Relaxed crystal structures

LiAlSiO4 (P6222), relaxed in r2SCAN:
{"group": "P6_222", "cell": {"a": 5.302, "c": 11.006}, "sites": [["Li", "3a", 0, 0, 0], ["Al", "3c", 0.5, 0, 0], ["Si", "3d", 0.5, 0, 0.5], ["O", "12k", 0.1856, 0.3998, 0.251]]}

Li2ZnSiO4 (Pmn21), relaxed in r2SCAN:
{"group": "Pmn2_1", "cell": {"a": 6.073, "b": 5.366, "c": 4.939}, "sites": [["Li", "4b", 0.2485, 0.3327, 0.99], ["Zn", "2a", 0.5, 0.839, 0.9922], ["Si", "2a", 0, 0.8277, -0.0033], ["O", "4b", 0.22, 0.6813, 0.887], ["O", "2a", 0, 0.1174, 0.8905], ["O", "2a", 0.5, 0.1739, 0.8276]]}

LiIrSiO4 (Imma), relaxed in r2SCAN:
{"group": "Imma", "cell": {"a": 6.202, "b": 5.453, "c": 8.255}, "sites": [["Li", "4e", 0, 0.25, 0.3711], ["Si", "4a", 0, 0, 0], ["Ir", "4d", 0.25, 0.25, 0.75], ["O", "8h", 0, 0.9897, 0.213], ["O", "8i", 0.196, 0.25, 0.9974]]}

LiCrSiO4 (Imma), relaxed in r2SCAN:
{"group": "Imma", "cell": {"a": 5.763, "b": 5.48, "c": 8.104}, "sites": [["Li", "4e", 0, 0.25, 0.3695], ["Si", "4a", 0, 0, 0], ["Cr", "4d", 0.25, 0.25, 0.75], ["O", "8h", 0, 0.99, 0.2171], ["O", "8i", 0.21, 0.25, 0.9946]]}

LiAlSi2O6 (C2/c), relaxed in r2SCAN:
{"group": "C2/c", "cell": {"a": 9.495, "b": 8.387, "c": 5.221, "beta": 110.42}, "sites": [["Li", "4e", 0, 0.2716, 0.25], ["Al", "4e", 0, 0.907, 0.25], ["Si", "8f", 0.2939, 0.0937, 0.2584], ["O", "8f", 0.1095, 0.0829, 0.1416], ["O", "8f", 0.3652, 0.2674, 0.3001], ["O", "8f", 0.3559, 0.984, 0.0635]]}
